Relaxed structures from a DFT study of the surface groups on Pt(111), with a quarter layer of O in fcc hollows (2×2)

They can include metastable forms, forms that only their symmetry keeps from distorting, and reference structures, such as a clean host or a free molecule. Many lattices were held, and may come from another functional. Learned potentials proposed many of the starting structures, and made any amorphous part.

A slab (4 O and 64 Pt atoms), relaxed in r2SCAN+rVV10 with the first 32 atoms held:
68
Lattice="11.1024 0 0 -5.5512 9.615 0 0 0 18" pbc="T T F"
Pt 0 1.603 4.75
Pt 2.776 1.603 4.75
Pt 5.551 1.603 4.75
Pt 8.327 1.603 4.75
Pt -1.388 4.006 4.75
Pt 1.388 4.006 4.75
Pt 4.163 4.006 4.75
Pt 6.939 4.006 4.75
Pt -2.776 6.41 4.75
Pt 0 6.41 4.75
Pt 2.776 6.41 4.75
Pt 5.551 6.41 4.75
Pt -4.163 8.814 4.75
Pt -1.388 8.814 4.75
Pt 1.388 8.814 4.75
Pt 4.163 8.814 4.75
Pt 1.388 0.801 7.016
Pt 4.163 0.801 7.016
Pt 6.939 0.801 7.016
Pt 9.715 0.801 7.016
Pt 0 3.205 7.016
Pt 2.776 3.205 7.016
Pt 5.551 3.205 7.016
Pt 8.327 3.205 7.016
Pt -1.388 5.609 7.016
Pt 1.388 5.609 7.016
Pt 4.163 5.609 7.016
Pt 6.939 5.609 7.016
Pt -2.776 8.012 7.016
Pt 0 8.012 7.016
Pt 2.776 8.012 7.016
Pt 5.551 8.012 7.016
Pt 2.782 0.003 9.262
Pt 5.547 0.003 9.262
Pt 8.333 0.003 9.262
Pt 11.098 0.003 9.261
Pt 4.164 2.398 9.262
Pt 9.715 2.398 9.262
Pt 0.006 4.81 9.262
Pt 2.771 4.81 9.262
Pt 5.557 4.81 9.262
Pt 8.323 4.81 9.262
Pt 1.389 7.205 9.262
Pt 6.94 7.205 9.262
Pt 1.389 2.404 9.379
Pt 6.94 2.404 9.379
Pt -1.387 7.211 9.379
Pt 4.164 7.211 9.379
Pt -1.388 4.007 11.499
Pt 4.163 4.007 11.499
Pt -4.163 8.815 11.499
Pt 1.388 8.815 11.499
Pt 0.054 1.633 11.635
Pt 2.725 1.633 11.635
Pt 5.605 1.633 11.635
Pt 8.276 1.633 11.635
Pt 1.389 3.946 11.635
Pt 6.94 3.946 11.635
Pt -2.722 6.441 11.635
Pt -0.05 6.44 11.634
Pt 2.829 6.441 11.635
Pt 5.5 6.44 11.635
Pt -1.387 8.753 11.635
Pt 4.164 8.753 11.635
O 4.165 0.802 12.78
O 9.716 0.801 12.78
O 1.389 5.609 12.78
O 6.94 5.609 12.78

A slab (4 O and 64 Pt atoms), relaxed in rev-vdW-DF2 with the first 32 atoms held:
68
Lattice="11.1024 0 0 -5.5512 9.615 0 0 0 18" pbc="T T F"
Pt 0 1.603 4.75
Pt 2.776 1.603 4.75
Pt 5.551 1.603 4.75
Pt 8.327 1.603 4.75
Pt -1.388 4.006 4.75
Pt 1.388 4.006 4.75
Pt 4.163 4.006 4.75
Pt 6.939 4.006 4.75
Pt -2.776 6.41 4.75
Pt 0 6.41 4.75
Pt 2.776 6.41 4.75
Pt 5.551 6.41 4.75
Pt -4.163 8.814 4.75
Pt -1.388 8.814 4.75
Pt 1.388 8.814 4.75
Pt 4.163 8.814 4.75
Pt 1.388 0.801 7.016
Pt 4.163 0.801 7.016
Pt 6.939 0.801 7.016
Pt 9.715 0.801 7.016
Pt 0 3.205 7.016
Pt 2.776 3.205 7.016
Pt 5.551 3.205 7.016
Pt 8.327 3.205 7.016
Pt -1.388 5.609 7.016
Pt 1.388 5.609 7.016
Pt 4.163 5.609 7.016
Pt 6.939 5.609 7.016
Pt -2.776 8.012 7.016
Pt 0 8.012 7.016
Pt 2.776 8.012 7.016
Pt 5.551 8.012 7.016
Pt 2.781 0.002 9.28
Pt 5.548 0.003 9.28
Pt 8.332 0.002 9.28
Pt 11.099 0.003 9.28
Pt 4.165 2.399 9.28
Pt 9.716 2.399 9.28
Pt 0.006 4.81 9.28
Pt 2.772 4.81 9.28
Pt 5.557 4.81 9.28
Pt 8.323 4.81 9.28
Pt 1.389 7.206 9.28
Pt 6.94 7.206 9.28
Pt 1.389 2.403 9.404
Pt 6.94 2.403 9.404
Pt -1.386 7.211 9.404
Pt 4.165 7.211 9.404
Pt -1.385 4.006 11.535
Pt 4.166 4.006 11.535
Pt -4.161 8.813 11.535
Pt 1.391 8.813 11.535
Pt 0.05 1.628 11.666
Pt 2.734 1.627 11.665
Pt 5.601 1.628 11.666
Pt 8.286 1.627 11.665
Pt 1.391 3.952 11.666
Pt 6.943 3.952 11.666
Pt -2.726 6.436 11.666
Pt -0.041 6.435 11.665
Pt 2.825 6.435 11.666
Pt 5.51 6.435 11.665
Pt -1.384 8.76 11.666
Pt 4.167 8.759 11.666
O 4.168 0.8 12.851
O 9.719 0.8 12.851
O 1.392 5.607 12.851
O 6.943 5.607 12.851

A slab (4 O and 64 Pt atoms), relaxed in PBEsol with the first 32 atoms held:
68
Lattice="11.1024 0 0 -5.5512 9.615 0 0 0 18" pbc="T T F"
Pt 0 1.603 4.75
Pt 2.776 1.603 4.75
Pt 5.551 1.603 4.75
Pt 8.327 1.603 4.75
Pt -1.388 4.006 4.75
Pt 1.388 4.006 4.75
Pt 4.163 4.006 4.75
Pt 6.939 4.006 4.75
Pt -2.776 6.41 4.75
Pt 0 6.41 4.75
Pt 2.776 6.41 4.75
Pt 5.551 6.41 4.75
Pt -4.163 8.814 4.75
Pt -1.388 8.814 4.75
Pt 1.388 8.814 4.75
Pt 4.163 8.814 4.75
Pt 1.388 0.801 7.016
Pt 4.163 0.801 7.016
Pt 6.939 0.801 7.016
Pt 9.715 0.801 7.016
Pt 0 3.205 7.016
Pt 2.776 3.205 7.016
Pt 5.551 3.205 7.016
Pt 8.327 3.205 7.016
Pt -1.388 5.609 7.016
Pt 1.388 5.609 7.016
Pt 4.163 5.609 7.016
Pt 6.939 5.609 7.016
Pt -2.776 8.012 7.016
Pt 0 8.012 7.016
Pt 2.776 8.012 7.016
Pt 5.551 8.012 7.016
Pt 2.782 0.003 9.236
Pt 5.547 0.002 9.237
Pt 8.333 0.003 9.236
Pt 11.098 0.002 9.237
Pt 4.165 2.397 9.236
Pt 9.716 2.397 9.236
Pt 0.007 4.81 9.236
Pt 2.772 4.81 9.237
Pt 5.558 4.81 9.236
Pt 8.323 4.81 9.237
Pt 1.389 7.205 9.236
Pt 6.94 7.204 9.236
Pt 1.389 2.403 9.346
Pt 6.94 2.403 9.346
Pt -1.387 7.211 9.346
Pt 4.164 7.211 9.346
Pt -1.386 4.005 11.448
Pt 4.165 4.005 11.448
Pt -4.162 8.813 11.448
Pt 1.39 8.813 11.448
Pt 0.049 1.628 11.574
Pt 2.731 1.629 11.572
Pt 5.6 1.629 11.574
Pt 8.282 1.629 11.573
Pt 1.39 3.951 11.574
Pt 6.941 3.951 11.574
Pt -2.727 6.436 11.574
Pt -0.045 6.436 11.572
Pt 2.824 6.436 11.574
Pt 5.506 6.436 11.572
Pt -1.386 8.759 11.574
Pt 4.165 8.759 11.574
O 4.165 0.8 12.729
O 9.716 0.8 12.729
O 1.389 5.608 12.729
O 6.941 5.608 12.729
